Relaxed structures from a DFT study of interstitial N at the coherent interface of C54 TiSi2(001) with O-terminated α-quartz SiO2(0001)

They can include metastable forms and reference structures, such as a clean host or a free molecule. Learned potentials proposed many of the starting structures, and made any amorphous part.

A slab (NO36Si53Ti19, net moment 1.7 μB), relaxed in r2SCAN with the first 18 atoms held:
109
Lattice="7.1153 4.1324 0 -7.1577 4.1324 0 0 0 37.04" pbc="T T F"
Si -4.676 4.954 15.169
Si 0.068 4.98 15.175
Si 4.831 4.99 15.181
O -5.15 3.595 15.866
O -0.385 3.609 15.864
O 4.371 3.619 15.863
O 2.377 1.972 16.343
O -2.396 1.996 16.363
O -0.05 6.122 16.351
Ti -0.74 3.095 17.642
Ti 4.021 3.1 17.641
Ti 1.616 7.224 17.646
Si -3.191 1.908 17.869
Si 1.578 1.91 17.852
Si -0.834 6.043 17.862
Si -0.539 0.388 18.054
Si -2.941 4.523 18.057
Si 1.821 4.516 18.051
N -2.771 3.941 5.661
O -3.494 3.282 6.219
O 2.351 4.657 6.418
O -2.483 5.36 6.391
O -0.578 1.352 6.538
O -0.688 2.769 7.3
Si -2.55 5.789 7.938
O 3.716 3.039 8.003
Si 2.749 4.363 7.957
Si -0.096 1.479 8.085
O 1.437 1.385 8.494
O -1.02 5.8 8.546
O 3.677 5.466 8.728
O 1.337 4.465 8.797
O -3.308 4.775 8.978
O -0.91 0.747 9.251
Si -0.016 4.99 9.531
Si -4.733 4.999 9.676
Si 4.719 5.029 9.87
O -0.646 3.631 10.18
O -5.243 3.622 10.307
O 4.371 3.618 10.558
O 0.203 5.924 10.85
O 2.441 1.928 10.905
O -2.419 1.973 11.063
Si -1.397 3.122 11.517
Si 0.983 7.162 11.507
Si 3.331 3.05 11.636
O -7.12 4.14 12.162
O 2.352 4.191 12.212
O -2.307 4.268 12.188
O -0.368 2.547 12.641
O 1.924 6.69 12.741
O 4.201 2.533 12.894
Si 0.107 1.152 13.307
Si -2.308 5.299 13.415
Si 2.446 5.31 13.371
O 1.61 1.3 13.895
O -0.799 5.506 13.929
O 3.944 5.486 13.931
O -0.781 0.761 14.61
O -3.15 4.778 14.695
O 1.584 4.864 14.668
Ti -4.344 5.244 20.01
Ti 0.414 5.242 20.006
Ti 5.173 5.244 20.01
Si -4.335 2.508 20.065
Si 0.425 2.505 20.057
Si -1.963 3.817 20.088
Si 2.793 3.819 20.091
Si -1.978 6.642 20.061
Si 0.395 7.95 20.086
Ti 0.443 1.105 22.204
Si -1.912 2.486 22.199
Si 2.848 2.49 22.206
Si -4.376 3.847 22.185
Si 0.394 3.847 22.175
Si 5.143 3.854 22.18
Ti -1.968 5.242 22.205
Ti 2.792 5.242 22.211
Si 0.448 6.62 22.2
Si -0.798 1.753 24.316
Ti -3.145 3.182 24.327
Ti 1.607 3.162 24.33
Si -0.733 4.568 24.305
Si 4.02 4.567 24.335
Si -3.199 5.905 24.347
Ti -0.789 7.299 24.318
Si -5.491 4.561 24.351
Si 1.568 5.926 24.35
Si -0.682 0.406 26.447
Ti -0.797 3.183 26.413
Si -0.796 5.894 26.437
Si 1.629 1.784 26.498
Ti 4.009 3.17 26.488
Si -3.143 4.559 26.519
Si 1.631 4.55 26.455
Si 3.933 5.935 26.45
Ti 1.602 7.307 26.552
Ti -1.911 1.15 28.509
Si 0.353 2.499 28.46
Si -1.922 4.013 28.594
Si 2.78 3.954 28.575
Ti 0.449 5.211 28.608
Si -1.785 6.581 28.566
Ti -4.371 5.263 28.711
Si 2.831 6.479 28.677
Si 0.33 7.978 28.77
Si -2.783 2.836 30.419
Si 1.567 3.126 30.377
Ti -0.321 1.445 30.552

A slab (O36Si53Ti19, net moment 2.7 μB), relaxed in r2SCAN with the first 18 atoms held:
108
Lattice="7.1153 4.1324 0 -7.1577 4.1324 0 0 0 37.04" pbc="T T F"
Si -4.676 4.954 15.169
Si 0.068 4.98 15.175
Si 4.831 4.99 15.181
O -5.15 3.595 15.866
O -0.385 3.609 15.864
O 4.371 3.619 15.863
O 2.377 1.972 16.343
O -2.396 1.996 16.363
O -0.05 6.122 16.351
Ti -0.74 3.095 17.642
Ti 4.021 3.1 17.641
Ti 1.616 7.224 17.646
Si -3.191 1.908 17.869
Si 1.578 1.91 17.852
Si -0.834 6.043 17.862
Si -0.539 0.388 18.054
Si -2.941 4.523 18.057
Si 1.821 4.516 18.051
O -3.684 5 5.996
O 2.351 4.74 6.395
O -0.548 1.355 6.534
O -2.462 5.184 6.462
O -0.724 2.755 7.32
O 3.737 3.055 7.929
Si 2.755 4.405 7.902
Si -2.551 5.83 8.036
Si -0.099 1.474 8.086
O 1.428 1.418 8.534
O -0.995 5.779 8.503
O 3.691 5.467 8.719
O 1.362 4.456 8.798
O -3.313 4.829 9.051
O -0.909 0.704 9.239
Si 0.009 4.972 9.518
Si -4.765 5.015 9.716
Si 4.722 5.013 9.858
O -0.65 3.628 10.168
O -5.25 3.616 10.311
O 4.342 3.594 10.526
O 0.19 5.924 10.829
O 2.408 1.923 10.958
O -2.401 1.949 11.06
Si -1.394 3.113 11.51
Si 0.97 7.154 11.506
Si 3.326 3.051 11.644
O -7.13 4.136 12.159
O 2.36 4.201 12.217
O -2.306 4.259 12.181
O -0.36 2.547 12.632
O 1.911 6.687 12.74
O 4.219 2.536 12.885
Si 0.107 1.15 13.304
Si -2.305 5.294 13.408
Si 2.446 5.316 13.378
O 1.61 1.296 13.892
O -0.795 5.498 13.921
O 3.945 5.496 13.932
O -0.784 0.761 14.604
O -3.152 4.78 14.686
O 1.586 4.864 14.672
Ti -4.344 5.244 20.009
Ti 0.414 5.242 20.006
Ti 5.173 5.244 20.009
Si -4.335 2.507 20.064
Si 0.425 2.505 20.057
Si -1.963 3.817 20.088
Si 2.793 3.819 20.09
Si -1.978 6.641 20.06
Si 0.395 7.95 20.086
Ti 0.443 1.105 22.204
Si -1.912 2.486 22.198
Si 2.847 2.49 22.206
Si -4.376 3.847 22.185
Si 0.394 3.847 22.174
Si 5.142 3.854 22.18
Ti -1.968 5.242 22.205
Ti 2.792 5.242 22.21
Si 0.448 6.62 22.2
Si -0.799 1.752 24.315
Ti -3.145 3.182 24.326
Ti 1.607 3.161 24.329
Si -0.733 4.568 24.304
Si 4.019 4.566 24.334
Si -3.199 5.905 24.346
Si 1.568 5.926 24.35
Ti -0.79 7.299 24.318
Si -5.492 4.561 24.351
Si -0.682 0.406 26.446
Ti -0.798 3.183 26.413
Si -0.796 5.894 26.437
Si 3.933 5.934 26.45
Si 1.629 1.784 26.497
Ti 4.009 3.17 26.487
Si 1.631 4.55 26.455
Si -3.143 4.558 26.519
Ti 1.602 7.306 26.552
Ti -1.911 1.15 28.508
Si 0.353 2.498 28.459
Si -1.923 4.012 28.593
Si 2.78 3.954 28.574
Ti 0.449 5.21 28.607
Si -1.785 6.581 28.566
Ti -4.372 5.262 28.71
Si 2.83 6.479 28.677
Si 0.33 7.977 28.769
Si -2.784 2.836 30.419
Si 1.567 3.126 30.377
Ti -0.322 1.444 30.551

A slab (NO36Si53Ti19), relaxed in r2SCAN with the first 18 atoms held:
109
Lattice="7.1153 4.1324 0 -7.1577 4.1324 0 0 0 37.04" pbc="T T F"
Si -4.676 4.954 15.169
Si 0.068 4.98 15.175
Si 4.831 4.99 15.181
O -5.15 3.595 15.866
O -0.385 3.609 15.864
O 4.371 3.619 15.863
O 2.377 1.972 16.343
O -2.396 1.996 16.363
O -0.05 6.122 16.351
Ti -0.74 3.095 17.642
Ti 4.021 3.1 17.641
Ti 1.616 7.224 17.646
Si -3.191 1.908 17.869
Si 1.578 1.91 17.852
Si -0.834 6.043 17.862
Si -0.539 0.388 18.054
Si -2.941 4.523 18.057
Si 1.821 4.516 18.051
O -0.455 1.632 6.491
O -2.859 5.773 6.497
O 1.914 5.775 6.492
O -0.675 2.894 7.475
O 4.086 2.902 7.482
O 1.693 7.034 7.478
Si -0.05 1.509 8.051
Si -2.451 5.647 8.056
Si 2.314 5.647 8.053
O 1.458 1.469 8.562
O -0.941 5.599 8.561
O 3.82 5.601 8.568
O -0.899 0.638 9.113
O -3.302 4.781 9.119
O 1.459 4.778 9.111
Si -4.781 4.99 9.73
Si -0.018 4.986 9.726
Si 4.741 4.983 9.731
O -5.316 3.578 10.298
O -0.548 3.57 10.29
O 4.205 3.571 10.3
O -2.345 1.854 11.002
O 2.397 1.864 11
O 0.004 5.989 10.998
Si -1.416 3.046 11.555
Si 3.33 3.049 11.561
Si 0.929 7.181 11.559
O 0.028 0.063 12.184
O -2.356 4.198 12.171
O 2.398 4.204 12.185
O 4.315 2.546 12.742
O -0.424 2.554 12.734
O 1.92 6.687 12.737
Si 0.102 1.168 13.363
Si -2.299 5.295 13.357
Si 2.457 5.306 13.367
O 1.61 1.324 13.905
O -0.797 5.475 13.905
O 3.959 5.487 13.916
O -3.164 4.827 14.639
O 1.584 4.858 14.649
O -0.77 0.734 14.651
Ti -4.345 5.243 20.008
Ti 0.414 5.24 20.005
Ti 5.171 5.243 20.007
Si -4.335 2.507 20.066
Si 0.424 2.503 20.058
Si -1.961 3.814 20.086
Si 2.791 3.816 20.09
Si -1.981 6.639 20.057
Si 0.394 7.949 20.087
Ti 0.44 1.101 22.208
Si -1.921 2.487 22.196
Si 2.847 2.489 22.208
Si -4.38 3.846 22.188
Si 0.395 3.847 22.178
Si 5.137 3.853 22.178
Ti -1.97 5.241 22.199
Ti 2.788 5.24 22.21
Si 0.445 6.616 22.199
Si -0.797 1.762 24.311
Ti 1.605 3.15 24.337
Ti -3.148 3.182 24.335
Si -0.735 4.572 24.297
Si 4.015 4.566 24.327
Si -3.207 5.892 24.343
Ti -0.794 7.298 24.317
Si -5.49 4.563 24.363
Si 1.565 5.925 24.354
Si -0.695 0.425 26.426
Ti -0.795 3.19 26.4
Si 1.655 4.538 26.447
Si -0.82 5.895 26.438
Si 1.642 1.775 26.546
Ti 4.032 3.16 26.471
Si 3.958 5.932 26.458
Si -3.153 4.552 26.553
Ti 1.605 7.294 26.564
Ti -1.89 1.112 28.511
Si 0.332 2.588 28.467
Si 2.821 3.926 28.559
Si -1.939 3.97 28.608
Ti 0.455 5.215 28.565
Si 2.881 6.417 28.648
Si -1.841 6.517 28.613
Si 0.216 7.865 28.739
Ti -4.467 5.169 28.85
N -5.914 4.34 30.087
Si -2.759 2.762 30.42
Si 1.437 3.483 30.362
Ti 0.014 1.422 30.611
